Relaxed structures: P21/m Pt6Si5(001) on Fm-3m Cu(110)

4 cells of Pt6Si5(001) on 10 of Cu(110), with [1-10] along [001]; the film is strained by +3.3% and +0.4% in the plane and −1.2% along its normal. The learned potential PET-MAD placed the film on the substrate, for up to three pairs of terminations. DFT then relaxed up to 6 Å on each side of the interface, with the rest of the substrate held and the rest of the film rigid, and the same atoms of each slab alone.

The interface (100 Cu, 48 Pt and 40 Si atoms), relaxed in r2SCAN+rVV10:
188
Lattice="0 7.1388 0 -12.6197 0 0 0 0 40.32" pbc="T T F"
Cu -11.354 1.783 7.025
Cu -8.83 1.783 7.025
Cu -6.306 1.783 7.025
Cu -3.782 1.783 7.025
Cu -1.258 1.783 7.025
Cu -11.354 5.352 7.025
Cu -8.83 5.352 7.025
Cu -6.306 5.352 7.025
Cu -3.782 5.352 7.025
Cu -1.258 5.352 7.025
Cu -12.616 3.568 8.16
Cu -10.092 3.568 8.16
Cu -7.568 3.568 8.16
Cu -5.044 3.568 8.16
Cu -2.52 3.568 8.16
Cu -12.616 7.137 8.16
Cu -10.092 7.137 8.16
Cu -7.568 7.137 8.16
Cu -5.044 7.137 8.16
Cu -2.52 7.137 8.16
Cu -11.353 1.785 9.458
Cu -8.829 1.785 9.458
Cu -6.305 1.785 9.458
Cu -3.781 1.785 9.458
Cu -1.257 1.785 9.458
Cu -11.353 5.354 9.458
Cu -8.829 5.354 9.458
Cu -6.305 5.354 9.458
Cu -3.781 5.354 9.458
Cu -1.257 5.354 9.458
Cu -12.618 0 10.693
Cu -10.094 0 10.693
Cu -7.57 0 10.693
Cu -5.046 0 10.693
Cu -2.523 0 10.693
Cu -12.618 3.569 10.693
Cu -10.094 3.569 10.693
Cu -7.57 3.569 10.693
Cu -5.046 3.569 10.693
Cu -2.523 3.569 10.693
Cu -11.358 1.785 11.931
Cu -8.834 1.785 11.931
Cu -6.31 1.785 11.931
Cu -3.786 1.785 11.931
Cu -1.262 1.785 11.931
Cu -11.358 5.354 11.931
Cu -8.834 5.354 11.931
Cu -6.31 5.354 11.931
Cu -3.786 5.354 11.931
Cu -1.262 5.354 11.931
Cu -12.607 0.014 13.211
Cu -10.103 0.007 13.211
Cu -2.507 0.007 13.192
Cu -12.607 3.565 13.214
Cu -10.11 3.569 13.211
Cu -7.596 3.578 13.205
Cu -5.053 3.582 13.152
Cu -2.51 3.572 13.191
Cu -7.596 7.131 13.199
Cu -5.053 7.132 13.165
Cu -6.325 1.788 14.4
Cu -3.79 1.791 14.406
Cu -3.776 5.369 14.432
Cu -11.356 1.785 14.527
Cu -8.846 1.795 14.492
Cu -1.25 1.799 14.505
Cu -8.862 5.348 14.5
Cu -11.367 5.367 14.493
Cu -6.335 5.355 14.46
Cu -1.242 5.362 14.459
Cu -5.049 3.587 15.601
Cu -5.069 7.136 15.633
Cu -2.525 0.02 15.69
Cu -2.506 3.587 15.69
Cu -7.613 7.13 15.711
Cu -10.118 0.006 15.76
Cu -0.017 0.035 15.777
Cu -12.591 3.56 15.778
Cu -10.115 3.569 15.754
Cu -7.572 3.583 15.751
Cu -6.325 1.784 16.837
Cu -3.75 1.816 16.858
Cu -3.833 5.362 16.93
Cu -1.34 5.368 16.938
Cu -8.826 1.825 17.023
Cu -8.764 5.309 17.047
Cu -11.371 5.399 17.038
Cu -6.314 5.372 17.029
Cu -1.285 1.843 17.1
Cu -11.389 1.722 17.237
Cu -4.924 0.092 18.011
Cu -5.168 3.467 17.955
Cu -2.511 0.015 18.151
Cu -7.353 0.131 18.18
Cu -10.165 3.603 18.191
Cu -2.75 3.636 18.196
Cu -9.828 7.082 18.21
Cu -0.208 3.71 18.253
Cu -0.125 7.045 18.288
Cu -7.588 3.534 18.41
Pt -1.65 2.099 19.9
Si -6.038 2.21 19.996
Pt -8.1 5.772 19.981
Pt -11.173 0.608 20.136
Pt -2.026 5.211 20.12
Pt -8.375 1.585 20.159
Pt -4.758 4.245 20.196
Si -12.297 5.63 20.213
Si -9.252 3.759 20.347
Si -3.101 0.203 20.351
Pt -11.57 3.383 20.367
Pt -5.452 7.066 20.377
Si -2.992 3.456 21.523
Si -6.369 5.242 21.641
Si -9.412 7.051 21.586
Si -0.038 1.675 21.66
Si -7.965 2.365 22.384
Si -1.666 5.926 22.383
Pt -2.363 1.228 22.451
Pt -5.503 2.978 22.489
Pt -8.658 4.795 22.494
Pt -11.796 6.546 22.51
Si -4.989 0.434 22.631
Si -11.276 3.985 22.625
Pt -12.551 1.813 24.037
Pt -3.087 3.56 23.971
Pt -6.227 5.39 24.034
Pt -9.404 7.13 23.996
Pt -6.761 1.176 24.093
Pt -9.737 2.865 24.08
Pt -0.439 4.727 24.087
Pt -3.431 6.448 24.067
Si -2.237 1.43 24.928
Si -5.392 3.215 24.928
Si -8.546 5 24.928
Si -11.701 6.784 24.928
Si -8.541 1.443 25.762
Si -11.695 3.228 25.762
Si -2.231 5.013 25.762
Si -5.386 6.797 25.762
Pt -0.267 1.2 26.721
Pt -3.422 2.985 26.721
Pt -6.577 4.77 26.721
Pt -9.732 6.554 26.721
Pt -6.269 1.748 26.78
Pt -9.424 3.533 26.78
Pt -12.579 5.317 26.78
Pt -3.114 7.102 26.78
Si -10.621 1.507 27.738
Si -1.156 3.291 27.738
Si -4.311 5.076 27.738
Si -7.466 6.861 27.738
Si -4.306 1.52 28.571
Si -7.461 3.304 28.571
Si -10.616 5.089 28.571
Si -1.151 6.874 28.571
Pt -9.321 0.086 29.426
Pt -12.476 1.871 29.426
Pt -3.011 3.656 29.426
Pt -6.166 5.441 29.426
Pt -6.603 1.163 29.497
Pt -9.758 2.948 29.497
Pt -0.293 4.732 29.497
Pt -3.448 6.517 29.497
Si -11.16 0.584 31.037
Pt -4.161 1.765 30.974
Si -1.696 2.368 31.037
Pt -7.316 3.55 30.974
Si -4.85 4.153 31.037
Pt -10.471 5.335 30.974
Si -8.005 5.938 31.037
Pt -1.006 7.119 30.974
Si -6.56 1.215 31.902
Si -9.715 3 31.902
Si -0.25 4.784 31.902
Si -3.405 6.569 31.902
Si -0.483 0.813 33.278
Pt -10.769 1.249 33.253
Si -3.638 2.598 33.278
Pt -1.304 3.034 33.253
Si -6.793 4.383 33.278
Pt -4.459 4.819 33.253
Si -9.948 6.168 33.278
Pt -7.614 6.603 33.253
Pt -4.867 0.54 33.365
Pt -8.022 2.325 33.365
Pt -11.177 4.11 33.365
Pt -1.712 5.894 33.365

The strained slab of P21/m Pt6Si5(001) alone (48 Pt and 40 Si atoms), relaxed in r2SCAN+rVV10:
88
Lattice="0 7.1388 0 -12.6197 0 0 0 0 26.88" pbc="T T F"
Si -2.885 0.389 6.905
Pt -11.101 0.657 6.859
Si -6.036 2.18 6.903
Pt -1.638 2.436 6.86
Si -9.195 3.958 6.905
Pt -4.791 4.226 6.859
Si -12.346 5.75 6.903
Pt -7.948 6.006 6.86
Pt -8.372 1.748 6.958
Pt -11.533 3.536 6.958
Pt -2.062 5.317 6.958
Pt -5.223 7.106 6.958
Si -12.558 1.778 8.296
Si -3.093 3.561 8.295
Si -6.249 5.347 8.295
Si -9.402 7.13 8.295
Si -4.818 0.649 9.166
Pt -2.361 1.254 9.238
Si -7.973 2.431 9.167
Pt -5.516 3.041 9.238
Si -11.128 4.218 9.166
Pt -8.671 4.823 9.238
Si -1.663 6 9.167
Pt -11.826 6.61 9.238
Pt -9.388 0.059 10.699
Pt -12.544 1.843 10.699
Pt -3.078 3.628 10.699
Pt -6.234 5.413 10.699
Pt -6.677 1.137 10.787
Pt -9.833 2.923 10.786
Pt -0.367 4.707 10.787
Pt -3.523 6.492 10.786
Si -2.214 1.478 11.63
Si -5.369 3.263 11.63
Si -8.524 5.048 11.63
Si -11.679 6.833 11.63
Si -8.518 1.491 12.464
Si -11.673 3.276 12.464
Si -2.208 5.061 12.464
Si -5.363 6.845 12.464
Pt -0.244 1.248 13.423
Pt -3.399 3.033 13.423
Pt -6.554 4.818 13.423
Pt -9.709 6.602 13.423
Pt -3.091 0.011 13.482
Pt -6.246 1.796 13.482
Pt -9.401 3.581 13.482
Pt -12.556 5.365 13.482
Si -10.598 1.555 14.44
Si -1.134 3.34 14.44
Si -4.288 5.124 14.44
Si -7.443 6.909 14.44
Si -4.284 1.568 15.274
Si -7.439 3.352 15.274
Si -10.593 5.137 15.274
Si -1.129 6.922 15.274
Pt -9.299 0.134 16.129
Pt -12.454 1.919 16.129
Pt -2.989 3.704 16.129
Pt -6.144 5.489 16.129
Pt -6.58 1.211 16.199
Pt -9.735 2.996 16.199
Pt -0.27 4.78 16.199
Pt -3.425 6.565 16.199
Pt -0.984 0.029 17.676
Si -11.138 0.632 17.739
Pt -4.139 1.813 17.676
Si -1.673 2.416 17.739
Pt -7.294 3.598 17.676
Si -4.828 4.201 17.739
Pt -10.448 5.383 17.676
Si -7.983 5.986 17.739
Si -6.537 1.263 18.604
Si -9.692 3.048 18.604
Si -0.228 4.832 18.604
Si -3.382 6.617 18.604
Si -0.46 0.862 19.98
Pt -10.746 1.298 19.955
Si -3.615 2.646 19.98
Pt -1.281 3.082 19.955
Si -6.77 4.431 19.98
Pt -4.436 4.867 19.955
Si -9.925 6.216 19.98
Pt -7.591 6.652 19.955
Pt -4.844 0.588 20.067
Pt -7.999 2.373 20.067
Pt -11.154 4.158 20.067
Pt -1.689 5.943 20.067

The interface (100 Cu, 48 Pt and 40 Si atoms), relaxed in r2SCAN+rVV10:
188
Lattice="0 7.1388 0 -12.6197 0 0 0 0 40.32" pbc="T T F"
Cu -11.354 1.783 6.861
Cu -8.83 1.783 6.861
Cu -6.306 1.783 6.861
Cu -3.782 1.783 6.861
Cu -1.258 1.783 6.861
Cu -11.354 5.352 6.861
Cu -8.83 5.352 6.861
Cu -6.306 5.352 6.861
Cu -3.782 5.352 6.861
Cu -1.258 5.352 6.861
Cu -12.616 3.568 7.997
Cu -10.092 3.568 7.997
Cu -7.568 3.568 7.997
Cu -5.044 3.568 7.997
Cu -2.52 3.568 7.997
Cu -12.616 7.137 7.997
Cu -10.092 7.137 7.997
Cu -7.568 7.137 7.997
Cu -5.044 7.137 7.997
Cu -2.52 7.137 7.997
Cu -11.353 1.785 9.294
Cu -8.829 1.785 9.294
Cu -6.305 1.785 9.294
Cu -3.781 1.785 9.294
Cu -1.257 1.785 9.294
Cu -11.353 5.354 9.294
Cu -8.829 5.354 9.294
Cu -6.305 5.354 9.294
Cu -3.781 5.354 9.294
Cu -1.257 5.354 9.294
Cu -12.618 0 10.529
Cu -10.094 0 10.529
Cu -7.57 0 10.529
Cu -5.046 0 10.529
Cu -2.523 0 10.529
Cu -12.618 3.569 10.529
Cu -10.094 3.569 10.529
Cu -7.57 3.569 10.529
Cu -5.046 3.569 10.529
Cu -2.523 3.569 10.529
Cu -11.358 1.785 11.767
Cu -8.834 1.785 11.767
Cu -6.31 1.785 11.767
Cu -3.786 1.785 11.767
Cu -1.262 1.785 11.767
Cu -11.358 5.354 11.767
Cu -8.834 5.354 11.767
Cu -6.31 5.354 11.767
Cu -3.786 5.354 11.767
Cu -1.262 5.354 11.767
Cu -10.095 0.014 13.033
Cu 0 0.002 13.024
Cu -10.092 3.555 13.013
Cu -7.564 3.576 13.043
Cu -5.05 3.568 13.033
Cu -2.54 3.566 13.016
Cu -0.007 3.551 13.045
Cu -7.566 7.13 13.029
Cu -5.056 7.132 13.033
Cu -2.537 7.127 13.028
Cu -11.366 1.792 14.338
Cu -8.819 1.799 14.294
Cu -6.306 1.787 14.316
Cu -3.798 1.76 14.299
Cu -1.276 1.759 14.284
Cu -11.364 5.34 14.257
Cu -8.842 5.348 14.291
Cu -1.263 5.328 14.279
Cu -6.312 5.35 14.336
Cu -3.801 5.352 14.317
Cu -10.097 0.029 15.533
Cu -7.579 0.018 15.529
Cu -2.545 3.541 15.503
Cu -10.111 3.551 15.508
Cu -12.598 7.129 15.524
Cu -0.029 3.523 15.624
Cu -7.547 3.578 15.598
Cu -5.037 3.567 15.56
Cu -5.061 7.119 15.586
Cu -2.536 7.086 15.56
Cu -1.272 1.694 16.748
Cu -11.344 5.299 16.7
Cu -1.256 5.334 16.742
Cu -3.74 1.691 16.821
Cu -8.898 1.859 16.802
Cu -8.815 5.345 16.781
Cu -6.316 1.802 16.853
Cu -3.768 5.341 16.893
Cu -6.327 5.372 16.924
Cu -11.45 1.824 17.014
Cu -7.71 0.144 17.946
Cu -2.358 3.546 17.917
Cu -4.943 3.451 17.987
Cu -10.104 3.624 17.954
Cu -12.587 6.911 17.975
Cu -10.168 7.017 17.954
Cu -5.032 7.132 18.09
Cu -7.603 3.647 18.201
Cu -2.457 7.026 18.209
Cu -12.511 4.133 18.52
Pt -0.839 1.837 19.226
Pt -9.265 1.748 19.552
Pt -6.371 1.826 19.596
Pt -3.583 5.052 19.634
Si -11.466 0.772 19.835
Pt -6.652 6.197 19.884
Si -9.008 6.288 19.869
Si -2.854 2.779 20.032
Si -5.842 4.067 20.018
Pt -3.89 0.686 20.296
Pt -10.253 4.349 20.314
Pt -0.683 5.985 20.254
Pt -1.5 1.225 21.816
Si -9.053 2.731 21.826
Pt -4.659 2.889 21.815
Si -2.65 6.305 21.801
Pt -10.96 6.582 21.787
Si -5.885 0.823 21.88
Pt -11.409 2.256 21.947
Si -12.198 4.512 21.898
Pt -7.796 4.717 21.86
Pt -8.239 0.488 21.954
Pt -1.925 4.063 21.999
Pt -4.981 5.771 22.08
Si -12.39 0.594 23.4
Si -2.875 2.372 23.424
Si -6.06 4.108 23.416
Si -9.229 5.957 23.414
Pt -2.11 0.049 24.218
Si -7.797 1.159 24.225
Pt -5.282 1.821 24.236
Si -10.966 2.945 24.218
Pt -8.463 3.607 24.214
Pt -11.584 5.401 24.209
Si -1.482 4.738 24.252
Si -4.634 6.515 24.268
Pt -12.33 0.635 25.775
Pt -2.865 2.42 25.775
Pt -6.02 4.205 25.775
Pt -9.175 5.99 25.775
Pt -9.571 1.764 25.85
Pt -0.106 3.549 25.85
Pt -3.261 5.334 25.85
Pt -6.416 7.118 25.85
Si -2.011 0.282 26.68
Si -5.166 2.067 26.68
Si -8.321 3.852 26.68
Si -11.476 5.636 26.68
Si -8.315 0.295 27.514
Si -11.47 2.08 27.514
Si -2.005 3.865 27.514
Si -5.16 5.649 27.514
Pt -0.041 0.052 28.473
Pt -6.043 0.6 28.532
Pt -3.196 1.837 28.473
Pt -9.198 2.385 28.532
Pt -6.351 3.622 28.473
Pt -12.353 4.169 28.532
Pt -9.506 5.406 28.473
Pt -2.888 5.954 28.532
Si -10.408 0.324 29.497
Si -0.943 2.108 29.497
Si -4.098 3.893 29.497
Si -7.253 5.678 29.497
Si -4.068 0.368 30.397
Si -7.223 2.152 30.397
Si -10.378 3.937 30.397
Si -0.913 5.722 30.397
Pt -12.299 0.561 31.226
Pt -9.532 1.777 31.151
Pt -2.834 2.346 31.226
Pt -0.067 3.562 31.151
Pt -5.989 4.131 31.226
Pt -3.222 5.347 31.151
Pt -9.144 5.915 31.226
Pt -6.377 7.132 31.151
Pt -4.054 0.504 32.924
Si -1.287 1.424 32.857
Pt -7.209 2.289 32.924
Si -4.442 3.209 32.857
Pt -10.364 4.074 32.924
Si -7.597 4.994 32.857
Pt -0.899 5.858 32.924
Si -10.752 6.779 32.857
Si -6.369 0.072 33.526
Si -9.524 1.857 33.526
Si -0.059 3.641 33.526
Si -3.214 5.426 33.526

The strained slab of P21/m Pt6Si5(001) alone (48 Pt and 40 Si atoms), relaxed in r2SCAN+rVV10:
88
Lattice="0 7.1388 0 -12.6197 0 0 0 0 26.88" pbc="T T F"
Si -12.19 0.717 6.555
Pt -9.864 1.125 6.638
Si -2.725 2.501 6.555
Pt -0.4 2.91 6.638
Si -5.88 4.286 6.555
Pt -3.555 4.695 6.638
Si -9.035 6.071 6.555
Pt -6.71 6.48 6.638
Pt -3.946 0.529 7.08
Pt -7.101 2.313 7.08
Pt -10.256 4.098 7.08
Pt -0.791 5.883 7.08
Pt -1.534 1.108 8.511
Pt -4.689 2.893 8.511
Pt -7.843 4.677 8.511
Pt -10.998 6.462 8.511
Si -5.873 0.839 8.592
Si -9.028 2.624 8.591
Si -12.183 4.408 8.592
Si -2.718 6.193 8.591
Pt -8.225 0.388 8.833
Pt -11.38 2.173 8.833
Pt -1.915 3.958 8.833
Pt -5.07 5.742 8.833
Si -12.403 0.495 10.167
Si -2.938 2.28 10.167
Si -6.093 4.064 10.167
Si -9.248 5.849 10.167
Pt -2.118 0.015 10.973
Si -7.824 1.09 11.033
Pt -5.273 1.8 10.973
Si -10.979 2.874 11.033
Pt -8.428 3.584 10.973
Si -1.514 4.659 11.033
Pt -11.583 5.369 10.973
Si -4.669 6.444 11.033
Pt -12.325 0.606 12.544
Pt -2.86 2.39 12.544
Pt -6.015 4.175 12.544
Pt -9.17 5.96 12.544
Pt -9.566 1.734 12.619
Pt -0.101 3.519 12.619
Pt -3.256 5.304 12.619
Pt -6.411 7.088 12.619
Si -2.006 0.253 13.449
Si -5.161 2.037 13.449
Si -8.316 3.822 13.449
Si -11.471 5.606 13.449
Si -8.31 0.265 14.283
Si -11.465 2.05 14.283
Si -2 3.835 14.283
Si -5.155 5.619 14.283
Pt -0.036 0.022 15.242
Pt -3.191 1.807 15.242
Pt -6.346 3.592 15.242
Pt -9.501 5.376 15.242
Pt -6.038 0.57 15.301
Pt -9.193 2.355 15.301
Pt -12.348 4.139 15.301
Pt -2.883 5.924 15.301
Si -10.403 0.294 16.266
Si -0.938 2.078 16.266
Si -4.093 3.863 16.266
Si -7.248 5.648 16.266
Si -4.063 0.338 17.166
Si -7.218 2.123 17.166
Si -10.373 3.907 17.166
Si -0.908 5.692 17.166
Pt -9.527 1.747 17.92
Pt -0.062 3.532 17.92
Pt -3.217 5.317 17.92
Pt -6.372 7.102 17.92
Pt -12.293 0.531 17.995
Pt -2.829 2.316 17.995
Pt -5.984 4.101 17.995
Pt -9.139 5.885 17.995
Si -1.282 1.395 19.626
Si -4.437 3.179 19.626
Si -7.592 4.964 19.626
Si -10.747 6.749 19.626
Pt -4.049 0.474 19.693
Pt -7.204 2.259 19.693
Pt -10.359 4.044 19.693
Pt -0.894 5.828 19.693
Si -6.364 0.042 20.295
Si -9.519 1.827 20.295
Si -0.054 3.611 20.295
Si -3.209 5.396 20.295

The interface (100 Cu, 48 Pt and 40 Si atoms), relaxed in r2SCAN+rVV10:
188
Lattice="0 7.1388 0 -12.6197 0 0 0 0 40.32" pbc="T T F"
Cu -11.354 1.783 7.111
Cu -8.83 1.783 7.111
Cu -6.306 1.783 7.111
Cu -3.782 1.783 7.111
Cu -1.258 1.783 7.111
Cu -11.354 5.352 7.111
Cu -8.83 5.352 7.111
Cu -6.306 5.352 7.111
Cu -3.782 5.352 7.111
Cu -1.258 5.352 7.111
Cu -12.616 3.568 8.246
Cu -10.092 3.568 8.246
Cu -7.568 3.568 8.246
Cu -5.044 3.568 8.246
Cu -2.52 3.568 8.246
Cu -12.616 7.137 8.246
Cu -10.092 7.137 8.246
Cu -7.568 7.137 8.246
Cu -5.044 7.137 8.246
Cu -2.52 7.137 8.246
Cu -11.353 1.785 9.544
Cu -8.829 1.785 9.544
Cu -6.305 1.785 9.544
Cu -3.781 1.785 9.544
Cu -1.257 1.785 9.544
Cu -11.353 5.354 9.544
Cu -8.829 5.354 9.544
Cu -6.305 5.354 9.544
Cu -3.781 5.354 9.544
Cu -1.257 5.354 9.544
Cu -12.618 0 10.779
Cu -10.094 0 10.779
Cu -7.57 0 10.779
Cu -5.046 0 10.779
Cu -2.523 0 10.779
Cu -12.618 3.569 10.779
Cu -10.094 3.569 10.779
Cu -7.57 3.569 10.779
Cu -5.046 3.569 10.779
Cu -2.523 3.569 10.779
Cu -11.358 1.785 12.017
Cu -8.834 1.785 12.017
Cu -6.31 1.785 12.017
Cu -3.786 1.785 12.017
Cu -1.262 1.785 12.017
Cu -11.358 5.354 12.017
Cu -8.834 5.354 12.017
Cu -6.31 5.354 12.017
Cu -3.786 5.354 12.017
Cu -1.262 5.354 12.017
Cu -5.045 0.011 13.285
Cu -2.528 0.02 13.272
Cu -10.095 3.592 13.284
Cu -7.576 3.585 13.291
Cu -5.058 3.564 13.279
Cu -2.535 3.561 13.273
Cu -0.004 3.563 13.271
Cu -10.09 7.119 13.282
Cu -7.572 7.126 13.291
Cu 0 7.136 13.266
Cu -11.346 1.785 14.498
Cu -8.842 1.784 14.503
Cu -1.255 1.791 14.543
Cu -3.787 5.36 14.51
Cu -1.274 5.352 14.499
Cu -6.337 1.784 14.552
Cu -3.798 1.787 14.571
Cu -11.373 5.343 14.556
Cu -8.832 5.352 14.603
Cu -6.302 5.37 14.561
Cu -5.061 0.022 15.818
Cu -12.611 3.577 15.785
Cu -10.074 3.604 15.82
Cu -7.557 3.619 15.835
Cu -5.056 3.575 15.777
Cu -2.539 3.57 15.783
Cu -10.124 7.084 15.807
Cu -7.614 7.103 15.838
Cu -2.533 7.135 15.774
Cu -0.014 7.129 15.757
Cu -11.427 1.791 16.922
Cu -8.825 1.766 16.887
Cu -6.287 1.729 17.039
Cu -1.198 5.313 16.961
Cu -3.878 5.388 16.988
Cu -3.792 1.784 17.139
Cu -1.292 1.79 17.051
Cu -11.332 5.319 17.121
Cu -6.392 5.477 17.127
Cu -8.847 5.396 17.435
Cu -5.266 3.671 18.215
Cu -2.59 3.773 18.234
Cu -2.421 6.893 18.216
Cu -12.513 0.01 18.259
Cu -10.024 0.361 18.285
Cu -7.696 3.248 18.303
Cu -10.234 3.308 18.296
Cu -0.093 3.539 18.392
Cu -5.001 0.019 18.452
Cu -7.513 0.251 18.592
Si -1.272 1.561 19.412
Si -6.934 5.082 19.429
Si -10.578 5.621 19.394
Si -3.875 2.655 19.68
Si -9 1.716 19.928
Si -2.623 5.197 20.108
Pt -6.199 2.099 20.162
Pt -0.136 5.569 20.262
Pt -9.018 4.142 20.357
Pt -3.243 0.516 20.451
Si -12.384 3.102 20.68
Si -5.848 6.831 20.706
Pt -7.88 0.647 21.774
Pt -0.76 0.993 21.834
Pt -10.521 2.169 21.824
Pt -6.886 4.657 21.912
Pt -4.171 5.6 21.945
Pt -10.374 6.236 21.852
Pt -4.083 2.735 22.02
Pt -1.552 4.122 22.021
Si -6.37 2.411 22.72
Si -0.003 5.968 22.736
Si -9.37 4.226 22.768
Si -3.087 0.632 22.878
Si -12.544 2.465 23.501
Si -9.491 0.604 23.585
Si -6.201 6.01 23.675
Si -3.176 4.166 23.767
Pt -1.168 0.381 24.549
Pt -7.147 0.893 24.544
Pt -4.357 2.134 24.645
Pt -10.319 2.701 24.58
Pt -7.516 3.939 24.555
Pt -0.769 4.466 24.638
Pt -10.639 5.74 24.582
Pt -3.975 6.299 24.655
Si -11.514 0.692 25.586
Si -2.049 2.477 25.586
Si -5.204 4.261 25.586
Si -8.359 6.046 25.586
Si -5.199 0.705 26.419
Si -8.354 2.49 26.419
Si -11.509 4.274 26.419
Si -2.044 6.059 26.419
Pt -0.796 1.01 27.25
Pt -3.951 2.795 27.25
Pt -7.106 4.579 27.25
Pt -10.261 6.364 27.25
Pt -7.499 0.353 27.324
Pt -10.653 2.137 27.324
Pt -1.189 3.922 27.324
Pt -4.344 5.707 27.324
Si -2.505 1.684 28.828
Si -5.66 3.469 28.828
Si -8.815 5.254 28.828
Si -11.97 7.038 28.828
Pt -5.043 0.964 28.919
Pt -8.198 2.748 28.919
Pt -11.352 4.533 28.919
Pt -1.888 6.318 28.919
Si -7.402 0.491 29.703
Si -10.557 2.276 29.703
Si -1.092 4.06 29.703
Si -4.247 5.845 29.703
Pt -11.582 0.582 31.038
Pt -2.117 2.367 31.038
Pt -5.272 4.152 31.038
Pt -8.427 5.936 31.038
Si -1.314 0.134 31.32
Si -4.469 1.918 31.32
Si -7.624 3.703 31.32
Si -10.778 5.487 31.32
Pt -8.836 1.664 31.367
Pt -11.991 3.448 31.367
Pt -2.526 5.233 31.367
Pt -5.681 7.018 31.367
Pt -3.236 0.46 32.83
Pt -6.391 2.244 32.83
Pt -9.546 4.029 32.83
Pt -0.081 5.814 32.83
Si -7.586 0.24 33.272
Pt -0.448 1.606 33.257
Si -10.741 2.024 33.272
Pt -3.602 3.391 33.257
Si -1.276 3.809 33.272
Pt -6.757 5.175 33.257
Si -4.431 5.594 33.272
Pt -9.912 6.96 33.257

The strained slab of P21/m Pt6Si5(001) alone (48 Pt and 40 Si atoms), relaxed in r2SCAN+rVV10:
88
Lattice="0 7.1388 0 -12.6197 0 0 0 0 26.88" pbc="T T F"
Si -1.223 1.134 6.535
Si -4.041 2.719 6.584
Si -7.12 4.352 6.679
Si -11.393 5.485 6.896
Pt -1.008 6.014 6.911
Si -3.045 4.784 7.231
Pt -3.376 0.559 7.338
Si -8.66 2.105 7.308
Pt -6.22 2.098 7.25
Pt -9.439 4.256 7.365
Si -6.128 6.471 7.548
Si -12.52 2.829 7.58
Pt -7.891 0.494 8.795
Pt -10.664 2.122 8.882
Pt -1.433 4.072 8.929
Pt -4.391 5.654 8.98
Pt -10.495 6.285 9
Pt -0.891 0.991 9.058
Pt -4.041 2.753 9.063
Pt -7.23 4.64 9.114
Si -0.093 5.949 9.748
Si -3.191 0.601 9.83
Si -6.37 2.414 9.78
Si -9.536 4.239 9.845
Si -9.503 0.654 10.648
Si -12.568 2.472 10.618
Si -6.279 6.041 10.718
Si -3.168 4.199 10.759
Pt -7.181 0.929 11.617
Pt -1.208 0.378 11.694
Pt -4.365 2.163 11.701
Pt -10.339 2.724 11.655
Pt -7.523 3.939 11.71
Pt -0.843 4.485 11.653
Pt -10.649 5.746 11.704
Pt -4.021 6.295 11.688
Si -11.545 0.711 12.665
Si -2.08 2.496 12.665
Si -5.235 4.28 12.665
Si -8.39 6.065 12.665
Si -5.23 0.724 13.498
Si -8.385 2.509 13.498
Si -11.54 4.293 13.498
Si -2.075 6.078 13.498
Pt -0.827 1.029 14.328
Pt -3.982 2.814 14.328
Pt -7.137 4.598 14.328
Pt -10.292 6.383 14.328
Pt -7.53 0.372 14.403
Pt -10.684 2.156 14.403
Pt -1.22 3.941 14.403
Pt -4.375 5.726 14.403
Si -2.537 1.703 15.907
Si -5.691 3.488 15.907
Si -8.846 5.273 15.907
Si -12.001 7.057 15.907
Pt -5.074 0.983 15.998
Pt -8.229 2.767 15.998
Pt -11.384 4.552 15.998
Pt -1.919 6.337 15.998
Si -7.433 0.51 16.782
Si -10.588 2.295 16.782
Si -1.123 4.079 16.782
Si -4.278 5.864 16.782
Pt -11.613 0.601 18.117
Pt -2.148 2.386 18.117
Pt -5.303 4.171 18.117
Pt -8.458 5.955 18.117
Si -1.345 0.152 18.399
Pt -8.867 1.683 18.445
Si -4.5 1.937 18.399
Pt -12.022 3.467 18.445
Si -7.655 3.722 18.399
Pt -2.558 5.252 18.445
Si -10.81 5.506 18.399
Pt -5.712 7.037 18.445
Pt -3.267 0.479 19.909
Pt -6.422 2.263 19.909
Pt -9.577 4.048 19.909
Pt -0.112 5.833 19.909
Pt -0.479 1.625 20.335
Pt -3.634 3.41 20.335
Pt -6.788 5.194 20.335
Pt -9.943 6.979 20.335
Si -7.617 0.259 20.351
Si -10.772 2.043 20.351
Si -1.307 3.828 20.351
Si -4.462 5.613 20.351
